Relaxed surfaces of RbHf3N4 (R-3m)

Miller indices refer to the conventional cell with roughly a = 3.3 Å, c = 35.9 Å. A slab's termination, or an adsorbate's site, needn't be the most stable one. Unless it was free, the lattice is the bulk crystal's, which may come from another functional.

A (0001) slab (6 Hf, 8 N and 2 Rb atoms), relaxed in r2SCAN:
16
Lattice="3.2479 0 0 0 5.6255 0 0 0 27.8925" pbc="T T F"
Rb 0 5.559 8.041
N 1.624 0.916 10.252
N 0 3.776 10.299
Hf 0 1.891 11.147
Hf 1.624 4.682 11.219
N 0 0.007 12.692
N 1.624 2.803 12.671
Hf 1.624 0.938 13.946
Hf 0 3.75 13.946
N 0 1.868 15.2
N 1.624 4.698 15.222
Hf 1.624 2.819 16.674
Hf 0 5.609 16.746
N 1.624 0.96 17.64
N 0 3.725 17.594
Rb 0 1.942 19.851

A (01-18) slab (15 Hf, 20 N and 5 Rb atoms), relaxed in r2SCAN:
40
Lattice="3.2479 0 0 0 14.145 0 0 0 26.285" pbc="T T F"
Rb 1.624 6.773 7.725
N 0 4.138 7.974
Hf 1.624 2.964 8.285
N 0 1.072 8.402
N 0 12.237 8.593
Hf 1.624 13.775 8.605
N 0 9.252 8.706
Hf 1.624 10.574 8.75
N 1.624 2.785 10.363
Rb 0 5.289 10.599
Hf 0 1.497 10.688
N 1.624 13.889 10.688
Hf 0 8.932 10.866
N 1.624 10.655 10.85
Hf 0 12.251 10.897
N 1.624 7.626 11.109
N 0 1.266 12.767
Rb 1.624 3.704 13.142
Hf 1.624 10.777 13.142
N 0 12.413 13.128
Hf 1.624 14.084 13.065
Hf 1.624 7.47 13.22
N 0 9.141 13.157
N 0 6.143 13.518
N 1.624 13.928 15.176
Hf 0 9.303 15.388
N 1.624 10.899 15.435
Hf 0 12.622 15.419
Hf 0 5.912 15.597
N 1.624 7.664 15.597
Rb 0 2.119 15.686
N 1.624 4.624 15.922
Hf 1.624 10.979 17.535
N 0 12.302 17.579
Hf 1.624 7.779 17.68
N 0 9.317 17.692
N 0 6.337 17.883
Hf 1.624 4.445 18
N 0 3.271 18.311
Rb 1.624 0.636 18.56

A (0 1 -1 11) slab (30 Hf, 40 N and 10 Rb atoms), relaxed in r2SCAN:
80
Lattice="3.2479 0 0 0 31.6346 0 0 0 26.563" pbc="T T F"
Rb 0 1.214 6.809
N 1.624 2.692 8.644
N 0 18.239 8.754
Hf 1.624 19.486 8.887
Hf 0 3.992 8.972
N 0 21.184 8.962
N 1.624 5.606 9.128
Rb 0 14.159 9.187
Hf 1.624 22.695 9.164
N 0 24.147 9.159
N 0 27.223 9.173
Rb 1.624 29.741 9.241
Hf 1.624 26.022 9.303
Hf 0 7.098 9.405
N 1.624 8.543 9.438
N 1.624 11.585 9.402
Hf 0 10.383 9.586
N 0 0.567 10.659
Hf 1.624 1.879 10.66
Hf 0 17.561 10.741
N 1.624 16.254 10.854
N 0 3.632 11.031
N 1.624 19.324 11
Hf 0 20.892 11.243
N 1.624 22.521 11.246
N 1.624 25.574 11.34
Hf 1.624 5.202 11.389
N 0 6.846 11.483
Hf 0 24.269 11.485
N 0 9.898 11.629
Hf 1.624 8.584 11.77
Rb 0 27.966 11.95
Rb 1.624 12.336 12.153
Hf 0 31.628 12.685
N 1.624 30.296 12.781
Hf 1.624 15.836 12.898
N 1.624 1.7 12.961
N 0 14.531 13.066
N 0 17.536 13.094
Hf 0 3.324 13.281
Hf 1.624 19.141 13.281
N 0 20.746 13.469
N 0 23.751 13.497
N 1.624 4.947 13.602
Hf 1.624 22.446 13.665
N 1.624 7.986 13.782
Hf 0 6.654 13.878
Rb 1.624 25.946 14.41
Rb 0 10.316 14.613
Hf 1.624 29.698 14.793
N 0 28.384 14.934
Hf 0 14.013 15.078
N 0 31.436 15.08
Hf 1.624 1.446 15.174
N 1.624 12.708 15.223
N 1.624 15.761 15.317
Hf 0 17.39 15.32
N 0 3.015 15.532
N 1.624 18.958 15.563
N 1.624 22.028 15.709
Hf 0 20.721 15.822
Hf 1.624 4.769 15.903
N 0 6.08 15.904
Hf 0 27.899 16.977
N 1.624 29.739 17.125
N 1.624 26.697 17.161
Hf 0 31.183 17.158
Rb 1.624 8.541 17.322
Hf 1.624 12.26 17.26
N 1.624 1.042 17.435
N 0 11.059 17.39
N 0 14.135 17.404
Hf 1.624 15.587 17.399
Rb 0 24.123 17.376
Hf 0 2.655 17.591
N 0 17.098 17.601
Hf 1.624 18.795 17.676
N 0 20.043 17.809
N 1.624 3.955 17.919
Rb 0 5.433 19.754

A (01-15) slab (12 Hf, 16 N and 4 Rb atoms), relaxed in r2SCAN with the first 11 atoms held:
32
Lattice="3.2479 0 0 1.6239 12.8762 0 0 0 26.3418" pbc="T T F"
N 3.248 3.366 11.436
Hf 1.624 1.83 11.843
N 3.248 0.294 12.249
Hf 3.248 11.486 12.597
N 1.624 10.236 13.115
N 1.624 5.275 13.189
Rb 3.248 7.756 13.152
Hf 3.248 4.026 13.708
N 1.624 2.342 14.056
Hf 3.248 0.806 14.462
N 3.248 12.146 14.868
N 1.624 6.991 7.868
Hf 3.248 6.015 8.398
N 1.624 4.194 8.96
Hf 3.248 2.887 9.394
N 1.624 1.336 9.67
Rb 1.624 8.98 9.744
Hf 1.624 12.645 10.191
N 3.248 6.324 10.529
N 3.248 11.371 10.463
Hf 1.624 5.179 11.068
Hf 1.624 10.398 15.206
N 3.248 4.164 15.842
N 3.248 9.214 15.824
Hf 1.624 2.883 16.13
Rb 1.624 6.569 16.327
N 3.248 1.298 16.648
Hf 3.248 12.677 16.908
N 1.624 11.297 17.374
Hf 3.248 9.585 17.879
N 1.624 8.592 18.62
Rb 3.248 7.099 20.376
